Relaxed structures: P4/nmm PrOCl(001) on I-43m Ca4Al6O13(100)

5 cells of PrOCl(001) on 1 of Ca4Al6O13(100), with [2-10] along [001]; the film is strained by −3.4% and −3.4% in the plane and +4.1% along its normal. The learned potential PET-MAD placed the film on the substrate, for up to three pairs of terminations. DFT then relaxed up to 6 Å on each side of the interface, with the rest of the substrate held and the rest of the film rigid, and the same atoms of each slab alone.

The interface (30 Al, 20 Ca, 30 Cl, 95 O and 30 Pr atoms), relaxed in r2SCAN+rVV10:
205
Lattice="8.7841 0 0 0 8.7841 0 0 0 57.6" pbc="T T F"
O 0.798 2.04 6.799
Ca 3.032 1.887 6.876
Al 0.293 3.564 7.369
O 1.289 4.854 7.802
O 4.991 1.2 7.896
Ca 7.353 1.173 7.998
O 7.483 3.464 7.958
O 5.714 5.687 8.458
O 3.197 3.094 8.623
Al 2.229 4.425 9.205
Al 6.621 4.373 9.179
Al 4.478 2.107 9.315
Al 4.611 6.43 9.472
O 8.444 0.33 9.647
O 3.149 5.717 9.973
O 5.654 3.172 10.056
O 7.582 5.138 10.436
O 3.624 1.178 10.537
O 1.282 3.696 10.501
Ca 1.317 1.418 10.646
O 5.221 7.58 10.559
Ca 7.533 7.421 10.665
Al 0.001 4.402 11.459
Al 4.389 8.777 11.55
Ca 5.776 3.036 12.318
Ca 2.992 5.713 12.323
O 0.766 5.644 12.437
O 5.582 0.815 12.522
O 8.02 3.184 12.46
O 3.183 7.943 12.505
O 1.229 1.229 12.907
O 7.555 7.555 12.907
Al 2.196 0 13.694
Al 6.588 0 13.694
Al 0 2.196 13.694
O 4.392 4.392 13.694
Al 0 6.588 13.694
O 7.555 1.229 14.481
O 1.229 7.555 14.481
O 3.163 0.787 14.924
O 0.787 3.163 14.924
O 7.997 5.621 14.924
O 5.621 7.997 14.924
Ca 3.043 3.043 15.044
Ca 5.742 5.742 15.044
Al 4.392 0 15.89
Al 0 4.392 15.89
Ca 7.434 1.349 16.737
Ca 1.349 7.434 16.737
O 5.179 1.229 16.857
O 7.555 3.605 16.857
O 1.229 5.179 16.857
O 3.605 7.555 16.857
O 3.163 3.163 17.299
O 5.621 5.621 17.299
O 0 0 18.086
Al 4.392 2.196 18.086
Al 2.196 4.392 18.086
Al 6.588 4.392 18.086
Al 4.392 6.588 18.086
O 5.621 3.163 18.873
O 3.163 5.621 18.873
O 3.605 1.229 19.316
O 1.229 3.605 19.316
O 7.555 5.179 19.316
O 5.179 7.555 19.316
Ca 1.349 1.349 19.436
Ca 7.434 7.434 19.436
Al 4.392 0 20.282
Al 0 4.392 20.282
Ca 5.742 3.043 21.129
Ca 3.043 5.742 21.129
O 5.621 0.787 21.249
O 7.997 3.163 21.249
O 0.787 5.621 21.249
O 3.163 7.997 21.249
O 1.229 1.229 21.691
O 7.555 7.555 21.691
Al 2.196 0 22.478
Al 6.588 0 22.478
Al 0 2.196 22.478
O 4.392 4.392 22.478
Al 0 6.588 22.478
O 7.555 1.229 23.265
O 1.229 7.555 23.265
O 3.167 0.811 23.673
O 0.796 3.179 23.703
O 5.585 7.924 23.658
Ca 5.812 5.684 23.824
O 8.05 5.68 23.762
Ca 3.038 3.031 23.95
Al 4.377 8.76 24.607
Al 0.047 4.418 24.687
O 5.158 1.239 25.503
Ca 7.473 1.481 25.513
Ca 1.184 7.451 25.525
O 7.51 3.741 25.581
O 1.272 5.115 25.721
O 3.533 7.604 25.652
O 5.514 5.594 26.137
O 3.029 3.016 26.326
O 0.312 0.391 26.601
Al 4.104 6.376 26.682
Al 4.415 2.069 26.85
Al 6.576 4.403 26.912
Al 2.094 4.345 27.079
O 5.803 2.937 27.479
O 3.058 5.628 27.754
Ca 1.721 1.309 27.998
O 3.983 1.045 28.197
O 1.147 3.506 28.303
O 7.46 4.999 28.267
Ca 6.004 1.507 29.113
Al 8.432 3.867 29.078
O 7.809 2.539 30.001
Cl 1.777 1.319 31.026
Cl 0.089 5.165 31.044
Cl 6.841 8.379 31.001
Cl 4.974 3.2 31.065
Cl 3.448 6.747 31.076
Pr 7.833 2.335 32.374
Pr 4.275 0.548 32.545
Pr 2.56 4.101 32.507
Pr 6.029 5.852 32.486
Pr 0.837 7.624 32.526
O 8.706 0.58 33.722
O 6.067 1.444 33.712
O 0.791 3.219 33.707
O 6.939 4.093 33.682
O 7.818 6.726 33.717
O 3.416 2.332 33.778
O 4.307 4.963 33.769
O 1.679 5.852 33.78
O 5.186 7.582 33.784
O 2.553 8.479 33.825
Pr 1.648 1.476 35.024
Pr 5.208 3.195 34.991
Pr 8.682 4.96 34.983
Pr 6.955 8.49 34.994
Pr 3.433 6.71 35.063
Cl 4.307 0.574 36.385
Cl 7.82 2.331 36.385
Cl 2.55 4.087 36.385
Cl 6.064 5.844 36.385
Cl 0.793 7.601 36.385
Cl 1.673 1.454 38.189
Cl 5.186 3.21 38.189
Cl 8.7 4.967 38.189
Cl 3.43 6.724 38.189
Cl 6.943 8.481 38.189
Pr 4.306 0.575 39.561
Pr 7.82 2.332 39.561
Pr 2.55 4.089 39.561
Pr 6.063 5.846 39.561
Pr 0.793 7.603 39.561
O 8.698 0.575 40.827
O 6.063 1.453 40.826
O 3.427 2.332 40.827
O 0.792 3.21 40.826
O 6.941 4.089 40.827
O 4.306 4.967 40.826
O 1.671 5.845 40.827
O 7.819 6.724 40.826
O 5.184 7.602 40.827
O 2.549 8.481 40.826
Pr 1.671 1.454 42.09
Pr 5.185 3.211 42.09
Pr 8.699 4.968 42.09
Pr 3.428 6.725 42.09
Pr 6.942 8.482 42.09
Cl 4.307 0.574 43.465
Cl 7.82 2.331 43.465
Cl 2.55 4.087 43.465
Cl 6.064 5.844 43.465
Cl 0.793 7.601 43.465
Cl 1.673 1.454 45.27
Cl 5.186 3.21 45.27
Cl 8.7 4.967 45.27
Cl 3.43 6.724 45.27
Cl 6.943 8.481 45.27
Pr 4.309 0.577 46.683
Pr 7.823 2.333 46.683
Pr 2.553 4.09 46.683
Pr 6.066 5.847 46.683
Pr 0.796 7.604 46.683
O 8.704 0.575 47.967
O 6.069 1.455 47.965
O 3.434 2.332 47.967
O 0.798 3.211 47.965
O 6.947 4.089 47.967
O 4.312 4.968 47.965
O 1.677 5.846 47.967
O 7.826 6.725 47.965
O 5.191 7.603 47.967
O 2.555 8.482 47.965
Pr 1.677 1.455 49.254
Pr 5.19 3.212 49.254
Pr 8.704 4.969 49.254
Pr 3.433 6.726 49.254
Pr 6.947 8.482 49.254
Cl 4.311 0.575 50.727
Cl 7.824 2.332 50.727
Cl 2.554 4.088 50.727
Cl 6.067 5.845 50.727
Cl 0.797 7.602 50.727

The strained slab of P4/nmm PrOCl(001) alone (30 Cl, 30 O and 30 Pr atoms), relaxed in r2SCAN+rVV10:
90
Lattice="8.7841 0 0 0 8.7841 0 0 0 33.6" pbc="T T F"
Cl 1.676 1.452 7.002
Cl 5.189 3.208 7.002
Cl 8.703 4.965 7.002
Cl 3.432 6.722 7.002
Cl 6.946 8.479 7.002
Pr 4.311 0.574 8.456
Pr 7.824 2.33 8.456
Pr 2.554 4.087 8.456
Pr 6.067 5.844 8.456
Pr 0.797 7.601 8.456
O 8.703 0.573 9.719
O 6.067 1.452 9.719
O 3.432 2.33 9.719
O 0.797 3.209 9.719
O 6.946 4.087 9.719
O 4.311 4.966 9.719
O 1.675 5.844 9.719
O 7.824 6.722 9.719
O 5.189 7.601 9.719
O 2.554 8.479 9.719
Pr 1.675 1.452 10.981
Pr 5.189 3.209 10.981
Pr 8.703 4.966 10.981
Pr 3.432 6.722 10.981
Pr 6.946 8.479 10.981
Cl 4.311 0.573 12.359
Cl 7.824 2.33 12.359
Cl 2.554 4.087 12.359
Cl 6.067 5.844 12.359
Cl 0.797 7.601 12.359
Cl 1.677 1.453 14.164
Cl 5.19 3.21 14.164
Cl 8.704 4.967 14.164
Cl 3.433 6.723 14.164
Cl 6.947 8.48 14.164
Pr 4.31 0.575 15.536
Pr 7.824 2.332 15.536
Pr 2.553 4.088 15.536
Pr 6.067 5.845 15.536
Pr 0.796 7.602 15.536
O 8.701 0.575 16.802
O 6.066 1.453 16.801
O 3.431 2.331 16.802
O 0.796 3.21 16.801
O 6.945 4.088 16.802
O 4.31 4.967 16.801
O 1.674 5.845 16.802
O 7.823 6.723 16.801
O 5.188 7.602 16.802
O 2.553 8.48 16.801
Pr 1.675 1.454 18.065
Pr 5.189 3.211 18.065
Pr 8.702 4.967 18.065
Pr 3.432 6.724 18.065
Pr 6.946 8.481 18.065
Cl 4.311 0.573 19.44
Cl 7.824 2.33 19.44
Cl 2.554 4.087 19.44
Cl 6.067 5.844 19.44
Cl 0.797 7.601 19.44
Cl 1.677 1.453 21.244
Cl 5.19 3.21 21.244
Cl 8.704 4.967 21.244
Cl 3.433 6.723 21.244
Cl 6.947 8.48 21.244
Pr 4.313 0.576 22.657
Pr 7.827 2.333 22.657
Pr 2.556 4.09 22.657
Pr 6.07 5.846 22.657
Pr 0.799 7.603 22.657
O 8.708 0.575 23.942
O 6.073 1.454 23.939
O 3.437 2.332 23.942
O 0.802 3.211 23.939
O 6.951 4.088 23.942
O 4.316 4.968 23.939
O 1.681 5.845 23.942
O 7.83 6.725 23.939
O 5.194 7.602 23.942
O 2.559 8.481 23.939
Pr 1.68 1.455 25.228
Pr 5.194 3.212 25.228
Pr 8.707 4.968 25.228
Pr 3.437 6.725 25.228
Pr 6.951 8.482 25.228
Cl 4.314 0.574 26.702
Cl 7.828 2.331 26.702
Cl 2.557 4.088 26.702
Cl 6.071 5.845 26.702
Cl 0.801 7.601 26.702
